Relaxed structures: P21/c HfO2(10-1) on Pmn21 Ag3PS4(110)

2 cells of HfO2(10-1) on 1 of Ag3PS4(110), with [101] along [001]; the film is strained by −1.3% and −3.2% in the plane and +2.6% along its normal. The learned potential PET-MAD placed the film on the substrate, for up to three pairs of terminations. DFT then relaxed up to 6 Å on each side of the interface, with the rest of the substrate held and the rest of the film rigid, and the same atoms of each slab alone.

The interface (30 Ag, 40 Hf, 80 O, 10 P and 40 S atoms), relaxed in r2SCAN+rVV10:
200
Lattice="6.4887 0 0 0 10.2028 0 0 0 60.48" pbc="T T F"
S 2.796 2.796 7.343
S 5.881 5.704 7.847
Ag 0.504 3.482 7.941
Ag 3.563 4.923 8.35
S 2.809 9.901 8.371
S 5.54 1.504 8.659
P 3.485 1.573 8.832
Ag 0.564 9.786 9.354
P 0.024 6.141 9.74
S 2.07 6.284 9.799
S 5.683 7.964 10.239
Ag 3.175 8.554 10.4
S 2.875 2.144 10.749
Ag 0.364 2.407 10.725
S 5.83 4.733 11.092
Ag 3.256 4.637 11.374
Ag 6.468 8.892 12.437
Ag 3.581 0.639 12.798
S 6.021 1.161 12.842
S 2.545 8.57 12.792
Ag 0.337 5.295 13.289
S 2.776 5.39 13.804
P 3.411 7.319 14.171
S 5.451 7.331 14.158
P 0.167 1.714 14.726
S 2.207 1.702 14.739
S 6.021 3.643 15.093
Ag 3.581 3.738 15.609
S 5.789 0.463 16.105
S 2.776 7.871 16.055
Ag 0.337 8.394 16.099
Ag 3.223 0.141 16.461
Ag 6.468 4.287 17.514
S 2.545 3.965 17.869
Ag 3.581 6.236 17.875
S 6.021 6.759 17.919
Ag 0.337 0.69 18.366
S 2.776 0.785 18.881
P 3.411 2.714 19.248
S 5.451 2.725 19.235
P 0.167 7.311 19.804
S 2.207 7.3 19.817
S 6.021 9.24 20.17
Ag 3.581 9.335 20.686
S 2.776 3.266 21.132
Ag 0.337 3.789 21.177
S 5.789 6.06 21.183
Ag 3.223 5.738 21.538
Ag 6.468 9.884 22.591
S 2.545 9.562 22.946
Ag 3.581 1.631 22.952
S 6.021 2.154 22.997
Ag 0.337 6.287 23.443
S 2.776 6.382 23.959
P 3.411 8.311 24.325
S 5.451 8.323 24.312
P 0.167 2.706 24.881
S 2.207 2.694 24.894
S 6.021 4.635 25.247
Ag 3.581 4.73 25.763
S 2.776 8.864 26.209
S 5.789 1.455 26.26
Ag 0.337 9.386 26.254
Ag 3.24 1.128 26.584
Ag 6.311 5.346 27.677
S 2.443 4.854 28.03
Ag 3.477 7.112 27.97
S 5.907 7.821 28.027
Ag 0.235 1.433 28.642
S 2.722 1.643 29.001
S 5.396 3.58 29.28
P 3.345 3.552 29.392
P 0.03 8.417 29.916
S 2.071 8.573 29.856
S 5.727 10.188 30.51
Ag 0.528 4.826 30.773
Ag 3.248 6.601 30.842
Ag 3.183 0.221 31.238
S 5.737 6.94 31.158
S 2.805 4.105 31.293
O 1.982 1.384 32.791
O 2.004 6.725 32.827
O 4.804 0.865 33.646
Hf 0.191 1.869 33.613
Hf 0.153 7.075 33.642
O 4.781 5.99 33.735
O 5.147 3.322 33.914
O 5.095 8.464 33.985
Hf 3.347 2.24 34.078
Hf 3.329 7.348 34.189
O 1.472 3.18 34.494
O 1.44 8.335 34.597
O 0.432 5.642 35.002
O 0.407 0.602 35.072
Hf 5.004 4.836 35.429
Hf 4.987 9.962 35.452
O 3.083 0.837 35.619
O 3.072 5.924 35.669
O 3.513 3.398 35.973
Hf 1.634 4.427 36.135
O 3.512 8.528 36.051
Hf 1.637 9.555 36.188
O 6.261 3.698 36.638
O 6.244 8.843 36.677
O 5.185 1.192 36.995
O 5.192 6.287 36.971
Hf 3.345 1.884 37.589
Hf 3.338 6.974 37.6
O 1.427 0.865 37.732
O 1.417 5.949 37.719
O 1.864 3.36 38.017
O 1.852 8.452 38.034
Hf 6.438 2.315 38.149
Hf 6.432 7.411 38.144
O 4.566 2.959 38.796
O 4.566 8.06 38.796
O 3.537 0.412 39
O 3.537 5.514 39
Hf 1.646 4.873 39.614
Hf 1.646 9.974 39.614
O 6.22 0.8 39.755
O 6.22 5.901 39.755
O 0.196 3.403 40.06
O 0.196 8.504 40.06
Hf 4.771 4.429 40.203
Hf 4.771 9.53 40.203
O 2.878 3.79 40.818
O 2.878 8.892 40.818
O 1.85 1.242 41.021
O 1.85 6.344 41.021
Hf 6.449 1.877 41.64
Hf 6.449 6.979 41.64
O 4.536 0.851 41.783
O 4.536 5.952 41.783
O 4.995 3.348 42.084
O 4.995 8.45 42.084
Hf 3.081 2.324 42.227
Hf 3.081 7.425 42.227
O 1.192 2.959 42.847
O 1.192 8.06 42.847
O 0.163 0.412 43.05
O 0.163 5.514 43.05
Hf 4.76 4.873 43.664
Hf 4.76 9.974 43.664
O 2.846 0.8 43.806
O 2.846 5.901 43.806
O 3.311 3.403 44.111
O 3.311 8.504 44.111
Hf 1.396 4.429 44.253
Hf 1.396 9.53 44.253
O 5.993 3.79 44.868
O 5.993 8.892 44.868
O 4.964 1.242 45.072
O 4.964 6.344 45.072
Hf 3.075 1.877 45.69
Hf 3.075 6.979 45.69
O 1.162 0.851 45.834
O 1.162 5.952 45.834
O 1.621 3.348 46.135
O 1.621 8.45 46.135
Hf 6.196 2.324 46.277
Hf 6.196 7.425 46.277
O 4.306 2.959 46.898
O 4.306 8.06 46.898
O 3.278 0.412 47.101
O 3.278 5.514 47.101
Hf 1.415 4.862 47.751
Hf 1.415 9.963 47.751
O 5.99 0.807 47.866
O 5.99 5.908 47.866
O 6.416 3.412 48.164
O 6.416 8.513 48.164
Hf 4.497 4.431 48.315
Hf 4.497 9.532 48.315
O 2.663 3.731 48.916
O 2.663 8.832 48.916
O 1.6 1.164 49.247
O 1.6 6.265 49.247
Hf 6.202 1.89 49.708
Hf 6.202 6.991 49.708
O 4.326 0.847 49.887
O 4.326 5.949 49.887
O 4.767 3.371 50.281
O 4.767 8.472 50.281
Hf 2.858 2.282 50.482
Hf 2.858 7.384 50.482
O 0.944 3.115 50.843
O 0.944 8.217 50.843
O 6.393 0.667 51.304
O 6.393 5.769 51.304
Hf 4.534 4.766 51.806
Hf 4.534 9.868 51.806
O 2.768 0.808 52.005
O 2.768 5.909 52.005
O 3.041 3.437 52.237
Hf 1.183 4.496 52.202
O 3.041 8.539 52.237
Hf 1.183 9.598 52.202
O 5.939 4.174 53.136
O 5.939 9.276 53.136

The strained slab of P21/c HfO2(10-1) alone (40 Hf and 80 O atoms), relaxed in r2SCAN+rVV10:
120
Lattice="6.4887 0 0 0 10.2028 0 0 0 33.6" pbc="T T F"
O 1.914 1.626 6.608
O 1.914 6.725 6.608
O 4.805 0.883 7.522
Hf 0.176 1.937 7.535
O 4.805 5.984 7.522
Hf 0.176 7.038 7.535
O 5.083 3.352 7.749
O 5.083 8.453 7.749
Hf 3.31 2.21 7.941
Hf 3.31 7.311 7.941
O 1.443 3.184 8.473
O 1.443 8.285 8.473
O 0.423 0.56 8.902
O 0.422 5.661 8.902
Hf 4.989 4.832 9.271
Hf 4.989 9.934 9.27
O 3.078 0.815 9.471
O 3.078 5.917 9.471
O 3.522 3.4 9.862
O 3.522 8.501 9.862
Hf 1.645 4.438 10.04
Hf 1.645 9.539 10.04
O 6.243 3.719 10.512
O 6.243 8.821 10.512
O 5.186 1.181 10.828
O 5.186 6.283 10.828
Hf 3.349 1.877 11.437
Hf 3.349 6.979 11.437
O 1.426 0.859 11.579
O 1.426 5.961 11.579
O 1.859 3.352 11.883
O 1.859 8.453 11.883
Hf 6.431 2.309 11.995
Hf 6.431 7.41 11.995
O 4.565 2.955 12.648
O 4.565 8.057 12.648
O 3.537 0.409 12.851
O 3.537 5.51 12.851
Hf 1.645 4.87 13.465
Hf 1.645 9.971 13.465
O 6.219 0.796 13.607
O 6.219 5.898 13.607
O 0.196 3.4 13.912
O 0.196 8.501 13.912
Hf 4.77 4.426 14.054
Hf 4.77 9.527 14.054
O 2.878 3.787 14.669
O 2.878 8.889 14.669
O 1.849 1.239 14.873
O 1.849 6.341 14.873
Hf 6.448 1.874 15.491
Hf 6.448 6.976 15.491
O 4.536 0.848 15.635
O 4.536 5.949 15.635
O 4.994 3.345 15.936
O 4.994 8.447 15.936
Hf 3.08 2.321 16.078
Hf 3.08 7.422 16.078
O 1.191 2.955 16.699
O 1.191 8.057 16.699
O 0.163 0.409 16.902
O 0.163 5.51 16.902
Hf 4.76 4.87 17.516
Hf 4.76 9.971 17.516
O 2.845 0.796 17.657
O 2.845 5.898 17.657
O 3.31 3.4 17.963
O 3.31 8.501 17.963
Hf 1.396 4.426 18.105
Hf 1.396 9.527 18.105
O 5.992 3.787 18.72
O 5.992 8.889 18.72
O 4.964 1.239 18.924
O 4.964 6.341 18.924
Hf 3.074 1.874 19.542
Hf 3.074 6.976 19.542
O 1.162 0.848 19.686
O 1.162 5.949 19.686
O 1.62 3.345 19.987
O 1.62 8.447 19.987
Hf 6.195 2.321 20.129
Hf 6.195 7.422 20.129
O 4.306 2.955 20.75
O 4.306 8.057 20.75
O 3.277 0.409 20.953
O 3.277 5.51 20.953
Hf 1.414 4.859 21.603
Hf 1.414 9.96 21.603
O 5.99 0.804 21.717
O 5.99 5.905 21.717
O 6.415 3.409 22.016
O 6.415 8.51 22.016
Hf 4.497 4.428 22.167
Hf 4.497 9.529 22.167
O 2.663 3.728 22.768
O 2.663 8.829 22.768
O 1.599 1.161 23.099
O 1.599 6.262 23.099
Hf 6.202 1.887 23.56
Hf 6.202 6.988 23.56
O 4.325 0.844 23.738
O 4.325 5.946 23.738
O 4.767 3.368 24.132
O 4.767 8.469 24.132
Hf 2.857 2.279 24.334
Hf 2.857 7.38 24.334
O 0.944 3.112 24.695
O 0.944 8.214 24.695
O 6.392 0.664 25.156
O 6.392 5.765 25.156
Hf 4.533 4.763 25.658
Hf 4.533 9.865 25.658
O 2.767 0.805 25.857
O 2.767 5.906 25.857
O 3.04 3.434 26.088
Hf 1.183 4.493 26.054
O 3.04 8.536 26.088
Hf 1.183 9.595 26.054
O 5.938 4.171 26.988
O 5.938 9.273 26.988
